Relaxed surfaces of Tm2RuIr3 (P63/mmc)

Miller indices refer to the conventional cell with roughly a = 5.3 Å, c = 8.6 Å. A slab's termination, or an adsorbate's site, needn't be the most stable one. Unless it was free, the lattice is the bulk crystal's, which may come from another functional.

A (10-12) slab with H added as an adsorbate (HIr36Ru12Tm24), relaxed in r2SCAN with the first 38 atoms held:
73
Lattice="10.5793 0 0 0 12.5461 0 0 0 24.4694" pbc="T T F"
Tm 0 3.223 6.617
Tm 5.29 3.223 6.617
Ir 1.329 0.612 6.998
Ir 3.961 0.612 6.998
Ir 6.618 0.612 6.998
Ir 9.251 0.612 6.998
Tm 2.645 10.376 7.188
Tm 7.934 10.376 7.188
Ir 0 6.339 7.588
Ir 5.29 6.339 7.588
Ru 0 8.757 7.889
Ru 5.29 8.757 7.889
Ru 2.645 2.465 8.021
Ru 7.934 2.465 8.021
Tm 2.645 7.083 8.314
Tm 7.934 7.083 8.314
Ir 0 11.404 8.308
Ir 5.29 11.404 8.308
Ir 1.293 4.511 8.919
Ir 3.996 4.511 8.919
Ir 6.583 4.511 8.919
Ir 9.286 4.511 8.919
Tm 0 1.733 9.399
Tm 5.29 1.733 9.399
Tm 2.645 12.423 9.582
Tm 7.934 12.423 9.582
Ir 1.355 9.679 9.873
Ir 3.935 9.679 9.873
Ir 6.645 9.679 9.873
Ir 9.224 9.679 9.873
Tm 0 6.928 10.331
Tm 5.29 6.928 10.331
Ir 2.645 2.853 10.565
Ir 7.934 2.853 10.565
Ru 2.645 5.438 10.985
Ru 7.934 5.438 10.985
Ru 0 11.711 10.985
Ru 5.29 11.711 10.985
Ir 2.645 8.025 11.406
Ir 7.929 8.024 11.401
Tm 0.011 3.946 11.64
Tm 5.29 3.941 11.642
Ir 1.35 1.203 12.1
Ir 3.926 1.179 12.076
Ir 6.642 1.208 12.118
Ir 9.218 1.193 12.1
Tm 2.633 10.997 12.391
Tm 7.926 10.995 12.382
Tm 5.283 9.135 12.571
Tm 10.577 9.144 12.569
Ir 4.001 6.367 13.046
Ir 9.295 6.372 13.045
Ir 1.306 6.355 13.056
Ir 6.599 6.362 13.067
Tm 7.952 3.788 13.644
Ir 5.267 11.999 13.646
Tm 2.657 3.772 13.679
Ir 10.573 12.016 13.663
Ru 2.639 8.41 13.949
Ru 7.936 8.418 13.944
Ru 5.193 2.136 14.103
Ru 10.578 2.111 14.088
Ir 0.009 4.531 14.376
Ir 5.331 4.572 14.378
Tm 2.663 0.505 14.799
Tm 7.877 0.506 14.767
Ir 1.319 10.259 14.976
Ir 3.951 10.258 14.981
Ir 6.608 10.263 14.975
Ir 9.239 10.274 14.973
H 3.902 2.384 15.27
Tm 10.574 7.646 15.346
Tm 5.29 7.648 15.354

A (10-12) slab with H added as an adsorbate (HIr36Ru12Tm24), relaxed in r2SCAN with the first 38 atoms held:
73
Lattice="10.5793 0 0 0 12.5461 0 0 0 24.4694" pbc="T T F"
Tm 0 3.223 6.617
Tm 5.29 3.223 6.617
Ir 1.329 0.612 6.998
Ir 3.961 0.612 6.998
Ir 6.618 0.612 6.998
Ir 9.251 0.612 6.998
Tm 2.645 10.376 7.188
Tm 7.934 10.376 7.188
Ir 0 6.339 7.588
Ir 5.29 6.339 7.588
Ru 0 8.757 7.889
Ru 5.29 8.757 7.889
Ru 2.645 2.465 8.021
Ru 7.934 2.465 8.021
Tm 2.645 7.083 8.314
Tm 7.934 7.083 8.314
Ir 0 11.404 8.308
Ir 5.29 11.404 8.308
Ir 1.293 4.511 8.919
Ir 3.996 4.511 8.919
Ir 6.583 4.511 8.919
Ir 9.286 4.511 8.919
Tm 0 1.733 9.399
Tm 5.29 1.733 9.399
Tm 2.645 12.423 9.582
Tm 7.934 12.423 9.582
Ir 1.355 9.679 9.873
Ir 3.935 9.679 9.873
Ir 6.645 9.679 9.873
Ir 9.224 9.679 9.873
Tm 0 6.928 10.331
Tm 5.29 6.928 10.331
Ir 2.645 2.853 10.565
Ir 7.934 2.853 10.565
Ru 2.645 5.438 10.985
Ru 7.934 5.438 10.985
Ru 0 11.711 10.985
Ru 5.29 11.711 10.985
Ir 2.645 8.02 11.405
Ir 7.934 8.02 11.405
Tm 5.29 3.941 11.638
Tm 0 3.954 11.603
Ir 1.35 1.194 12.099
Ir 3.933 1.196 12.108
Ir 6.646 1.196 12.108
Ir 9.229 1.194 12.099
Tm 2.657 10.999 12.39
Tm 7.922 10.999 12.39
Tm 0 9.123 12.569
Tm 5.29 9.144 12.57
Ir 1.297 6.354 13.061
Ir 3.996 6.357 13.055
Ir 6.583 6.357 13.055
Ir 9.282 6.354 13.061
Tm 2.646 3.767 13.635
Tm 7.933 3.767 13.635
Ir 0 11.942 13.607
Ir 5.29 12.023 13.676
Ru 2.653 8.401 13.947
Ru 7.926 8.401 13.947
Ru 5.29 2.095 14.09
Ru 0 2.091 14.183
Ir 0 4.498 14.341
Ir 5.29 4.519 14.371
Tm 2.486 0.506 14.804
Tm 8.093 0.506 14.804
Ir 1.327 10.241 14.983
Ir 9.253 10.241 14.983
Ir 3.955 10.266 14.968
Ir 6.624 10.266 14.968
Tm 0 7.63 15.35
Tm 5.29 7.659 15.354
H 0 1.563 15.743

A (10-12) slab with CO added as an adsorbate (CIr36ORu12Tm24), relaxed in r2SCAN with the first 38 atoms held:
74
Lattice="10.5793 0 0 0 12.5461 0 0 0 24.4694" pbc="T T F"
Tm 0 3.223 6.617
Tm 5.29 3.223 6.617
Ir 1.329 0.612 6.998
Ir 3.961 0.612 6.998
Ir 6.618 0.612 6.998
Ir 9.251 0.612 6.998
Tm 2.645 10.376 7.188
Tm 7.934 10.376 7.188
Ir 0 6.339 7.588
Ir 5.29 6.339 7.588
Ru 0 8.757 7.889
Ru 5.29 8.757 7.889
Ru 2.645 2.465 8.021
Ru 7.934 2.465 8.021
Tm 2.645 7.083 8.314
Tm 7.934 7.083 8.314
Ir 0 11.404 8.308
Ir 5.29 11.404 8.308
Ir 1.293 4.511 8.919
Ir 3.996 4.511 8.919
Ir 6.583 4.511 8.919
Ir 9.286 4.511 8.919
Tm 0 1.733 9.399
Tm 5.29 1.733 9.399
Tm 2.645 12.423 9.582
Tm 7.934 12.423 9.582
Ir 1.355 9.679 9.873
Ir 3.935 9.679 9.873
Ir 6.645 9.679 9.873
Ir 9.224 9.679 9.873
Tm 0 6.928 10.331
Tm 5.29 6.928 10.331
Ir 2.645 2.853 10.565
Ir 7.934 2.853 10.565
Ru 2.645 5.438 10.985
Ru 7.934 5.438 10.985
Ru 0 11.711 10.985
Ru 5.29 11.711 10.985
Ir 2.637 8.024 11.412
Ir 7.932 8.023 11.404
Tm 5.322 3.95 11.645
Tm 0.026 3.922 11.696
Ir 9.161 1.104 11.978
Ir 1.319 1.194 12.09
Ir 3.906 1.232 12.14
Ir 6.604 1.209 12.08
Tm 2.64 11.038 12.417
Tm 7.892 10.985 12.389
Tm 0.001 9.144 12.567
Tm 5.264 9.157 12.569
Ir 1.31 6.344 13.04
Ir 4.028 6.397 13.048
Ir 6.605 6.381 13.036
Ir 9.317 6.407 13.057
Ir 10.505 11.984 13.625
Tm 8.021 3.825 13.696
Tm 2.769 3.866 13.734
Ir 5.259 12.041 13.679
Ru 7.905 8.424 13.94
Ru 2.623 8.421 13.952
Ru 10.342 1.998 14.115
Ru 5.4 2.138 14.08
Ir 5.384 4.565 14.388
Ir 0.116 4.59 14.5
Tm 7.848 0.5 14.817
Tm 2.439 0.632 14.804
Ir 1.277 10.264 14.971
Ir 3.908 10.297 14.967
Ir 6.573 10.261 14.981
Ir 9.201 10.27 14.986
C 0.942 2.952 15.266
Tm 5.251 7.68 15.359
Tm 10.551 7.651 15.36
O 2.184 2.688 15.659

A (10-12) slab with CO added as an adsorbate (CIr36ORu12Tm24), relaxed in r2SCAN with the first 38 atoms held:
74
Lattice="10.5793 0 0 0 12.5461 0 0 0 24.4694" pbc="T T F"
Tm 0 3.223 6.617
Tm 5.29 3.223 6.617
Ir 1.329 0.612 6.998
Ir 3.961 0.612 6.998
Ir 6.618 0.612 6.998
Ir 9.251 0.612 6.998
Tm 2.645 10.376 7.188
Tm 7.934 10.376 7.188
Ir 0 6.339 7.588
Ir 5.29 6.339 7.588
Ru 0 8.757 7.889
Ru 5.29 8.757 7.889
Ru 2.645 2.465 8.021
Ru 7.934 2.465 8.021
Tm 2.645 7.083 8.314
Tm 7.934 7.083 8.314
Ir 0 11.404 8.308
Ir 5.29 11.404 8.308
Ir 1.293 4.511 8.919
Ir 3.996 4.511 8.919
Ir 6.583 4.511 8.919
Ir 9.286 4.511 8.919
Tm 0 1.733 9.399
Tm 5.29 1.733 9.399
Tm 2.645 12.423 9.582
Tm 7.934 12.423 9.582
Ir 1.355 9.679 9.873
Ir 3.935 9.679 9.873
Ir 6.645 9.679 9.873
Ir 9.224 9.679 9.873
Tm 0 6.928 10.331
Tm 5.29 6.928 10.331
Ir 2.645 2.853 10.565
Ir 7.934 2.853 10.565
Ru 2.645 5.438 10.985
Ru 7.934 5.438 10.985
Ru 0 11.711 10.985
Ru 5.29 11.711 10.985
Ir 2.647 8.024 11.406
Ir 7.932 8.022 11.4
Tm 0.004 3.943 11.63
Tm 5.296 3.936 11.626
Ir 1.346 1.201 12.115
Ir 3.925 1.174 12.097
Ir 6.633 1.209 12.113
Ir 9.214 1.191 12.103
Tm 2.637 11.011 12.404
Tm 7.924 10.987 12.38
Tm 0 9.143 12.566
Tm 5.283 9.122 12.565
Ir 1.307 6.347 13.049
Ir 9.296 6.365 13.046
Ir 4.003 6.357 13.056
Ir 6.596 6.363 13.056
Tm 2.655 3.745 13.614
Tm 7.957 3.789 13.63
Ir 5.278 11.955 13.611
Ir 10.553 12.005 13.661
Ru 2.636 8.394 13.946
Ru 7.941 8.405 13.943
Ru 10.57 2.106 14.09
Ru 5.223 2.077 14.24
Ir 0.016 4.523 14.369
Ir 5.33 4.564 14.36
Tm 7.864 0.5 14.767
Tm 2.59 0.444 14.912
Ir 1.31 10.244 14.971
Ir 3.951 10.236 14.972
Ir 6.608 10.241 14.977
Ir 9.233 10.259 14.976
Tm 10.572 7.634 15.347
Tm 5.302 7.647 15.355
C 4.398 1.94 15.838
O 3.613 1.566 16.69

A (10-10) slab with H added as an adsorbate (HIr24Ru8Tm16), relaxed in r2SCAN with the first 24 atoms held:
49
Lattice="5.2897 8.5711 0 -5.2897 8.5711 0 0 0 22.9865" pbc="T T F"
Ir -2.645 6.428 6.395
Ir 2.645 6.428 6.395
Tm 0 4.737 6.474
Tm 0 8.12 6.474
Tm 0 13.308 6.474
Tm 0 16.691 6.474
Ir -1.269 2.143 7.329
Ir 1.269 2.143 7.329
Ir -1.269 10.714 7.329
Ir 1.269 10.714 7.329
Ru -2.645 4.306 7.894
Ru 2.645 4.306 7.894
Ru -2.645 8.551 7.894
Ru 2.645 8.551 7.894
Ir -1.309 6.428 8.687
Ir 1.309 6.428 8.687
Ir -1.309 14.999 8.687
Ir 1.309 14.999 8.687
Tm 0 0.567 9.502
Tm 0 3.719 9.502
Tm 0 9.138 9.502
Tm 0 12.29 9.502
Ir -2.645 10.714 9.562
Ir 2.645 10.714 9.562
Ir 0 6.43 10.927
Ir 0 14.998 10.927
Tm -2.645 4.848 10.981
Tm 2.652 4.853 10.986
Tm -2.637 8.004 10.986
Tm 2.645 8.009 10.981
Ir 1.305 2.143 11.762
Ir -1.365 10.714 11.826
Ir 1.317 10.714 11.797
Ir 3.918 10.714 11.865
Ru 0.038 4.292 12.524
Ru -5.252 8.564 12.524
Ru -0.006 8.601 12.614
Ru -0.006 12.827 12.614
Ir -3.912 6.409 13.16
Ir -1.379 6.437 13.162
Ir 1.378 6.447 13.16
Ir 3.911 6.42 13.162
Tm -2.732 9.031 14.041
Tm 2.727 9.034 14.003
Tm -2.732 12.397 14.041
Tm 2.727 12.394 14.003
Ir 0.119 2.143 14.117
Ir 0.017 10.714 14.093
H 1.303 2.143 15.357

A (10-10) slab with H added as an adsorbate (HIr24Ru8Tm16), relaxed in r2SCAN with the first 24 atoms held:
49
Lattice="5.2897 8.5711 0 -5.2897 8.5711 0 0 0 22.9865" pbc="T T F"
Ir -2.645 6.428 6.395
Ir 2.645 6.428 6.395
Tm 0 4.737 6.474
Tm 0 8.12 6.474
Tm 0 13.308 6.474
Tm 0 16.691 6.474
Ir -1.269 2.143 7.329
Ir 1.269 2.143 7.329
Ir -1.269 10.714 7.329
Ir 1.269 10.714 7.329
Ru -2.645 4.306 7.894
Ru 2.645 4.306 7.894
Ru -2.645 8.551 7.894
Ru 2.645 8.551 7.894
Ir -1.309 6.428 8.687
Ir 1.309 6.428 8.687
Ir -1.309 14.999 8.687
Ir 1.309 14.999 8.687
Tm 0 0.567 9.502
Tm 0 3.719 9.502
Tm 0 9.138 9.502
Tm 0 12.29 9.502
Ir -2.645 10.714 9.562
Ir 2.645 10.714 9.562
Ir 0 6.431 10.926
Ir 0 14.994 10.926
Tm -2.653 4.85 10.986
Tm 2.653 4.85 10.986
Tm -2.636 8.005 10.986
Tm 2.636 8.005 10.986
Ir -3.959 10.714 11.8
Ir -1.344 10.714 11.819
Ir 1.344 10.714 11.819
Ir 3.959 10.714 11.8
Ru 0 4.296 12.496
Ru 0 17.131 12.49
Ru 0 8.611 12.634
Ru 0 12.815 12.642
Ir -3.912 6.398 13.157
Ir 3.912 6.398 13.157
Ir -1.377 6.457 13.158
Ir 1.377 6.457 13.158
Tm -2.796 9.03 14.026
Tm 2.796 9.03 14.026
Tm -2.795 12.395 14.026
Tm 2.795 12.395 14.026
Ir 0 10.71 14.097
Ir 0 2.146 14.152
H 0 2.141 15.785

A (10-10) slab with CO added as an adsorbate (CIr24ORu8Tm16), relaxed in r2SCAN with the first 24 atoms held:
50
Lattice="5.2897 8.5711 0 -5.2897 8.5711 0 0 0 22.9865" pbc="T T F"
Ir -2.645 6.428 6.395
Ir 2.645 6.428 6.395
Tm 0 4.737 6.474
Tm 0 8.12 6.474
Tm 0 13.308 6.474
Tm 0 16.691 6.474
Ir -1.269 2.143 7.329
Ir 1.269 2.143 7.329
Ir -1.269 10.714 7.329
Ir 1.269 10.714 7.329
Ru -2.645 4.306 7.894
Ru 2.645 4.306 7.894
Ru -2.645 8.551 7.894
Ru 2.645 8.551 7.894
Ir -1.309 6.428 8.687
Ir 1.309 6.428 8.687
Ir -1.309 14.999 8.687
Ir 1.309 14.999 8.687
Tm 0 0.567 9.502
Tm 0 3.719 9.502
Tm 0 9.138 9.502
Tm 0 12.29 9.502
Ir -2.645 10.714 9.562
Ir 2.645 10.714 9.562
Ir 0 6.404 10.921
Ir 0 15.008 10.92
Tm -2.64 4.843 10.977
Tm 2.638 4.837 10.997
Tm -2.653 7.998 10.966
Tm 2.652 7.994 10.975
Ir -3.932 10.714 11.832
Ir -1.312 10.704 11.797
Ir 1.355 10.693 11.848
Ir 3.966 10.708 11.8
Ru -0.017 8.537 12.468
Ru -0.014 12.883 12.459
Ru -0.009 4.248 12.595
Ru -5.272 8.596 12.575
Ir -3.914 6.447 13.151
Ir -1.379 6.396 13.156
Ir 1.373 6.406 13.157
Ir 3.915 6.443 13.157
Tm -2.54 9.026 13.994
Tm 2.606 9.002 14.022
Tm 2.551 12.385 14.016
Ir -0.038 2.136 14.09
Tm -2.617 12.466 14.106
Ir 0.015 10.722 14.151
C -0.895 11.268 15.621
O -1.76 11.874 16.236

A (10-10) slab with CO added as an adsorbate (CIr24ORu8Tm16), relaxed in r2SCAN with the first 24 atoms held:
50
Lattice="5.2897 8.5711 0 -5.2897 8.5711 0 0 0 22.9865" pbc="T T F"
Ir -2.645 6.428 6.395
Ir 2.645 6.428 6.395
Tm 0 4.737 6.474
Tm 0 8.12 6.474
Tm 0 13.308 6.474
Tm 0 16.691 6.474
Ir -1.269 2.143 7.329
Ir 1.269 2.143 7.329
Ir -1.269 10.714 7.329
Ir 1.269 10.714 7.329
Ru -2.645 4.306 7.894
Ru 2.645 4.306 7.894
Ru -2.645 8.551 7.894
Ru 2.645 8.551 7.894
Ir -1.309 6.428 8.687
Ir 1.309 6.428 8.687
Ir -1.309 14.999 8.687
Ir 1.309 14.999 8.687
Tm 0 0.567 9.502
Tm 0 3.719 9.502
Tm 0 9.138 9.502
Tm 0 12.29 9.502
Ir -2.645 10.714 9.562
Ir 2.645 10.714 9.562
Ir 0.001 6.445 10.92
Ir 0.001 14.984 10.921
Tm -2.655 4.853 10.974
Tm 2.657 4.852 10.975
Tm -2.633 8.005 10.975
Tm 2.635 8.005 10.974
Ir -3.963 10.715 11.821
Ir -1.341 10.715 11.817
Ir 1.343 10.715 11.822
Ir 3.965 10.715 11.823
Ru 0.005 4.319 12.446
Ru 0.004 17.108 12.447
Ru 0.001 8.609 12.607
Ru 0.002 12.819 12.607
Ir -3.919 6.396 13.157
Ir 3.907 6.398 13.152
Ir -1.383 6.459 13.151
Ir 1.371 6.462 13.156
Tm -2.765 9.025 14.015
Tm 2.769 9.025 14.01
Tm -2.768 12.407 14.016
Tm 2.772 12.407 14.012
Ir -0.011 10.711 14.096
Ir 0.002 2.14 14.202
C 0.008 2.117 16.038
O 0.014 2.099 17.208
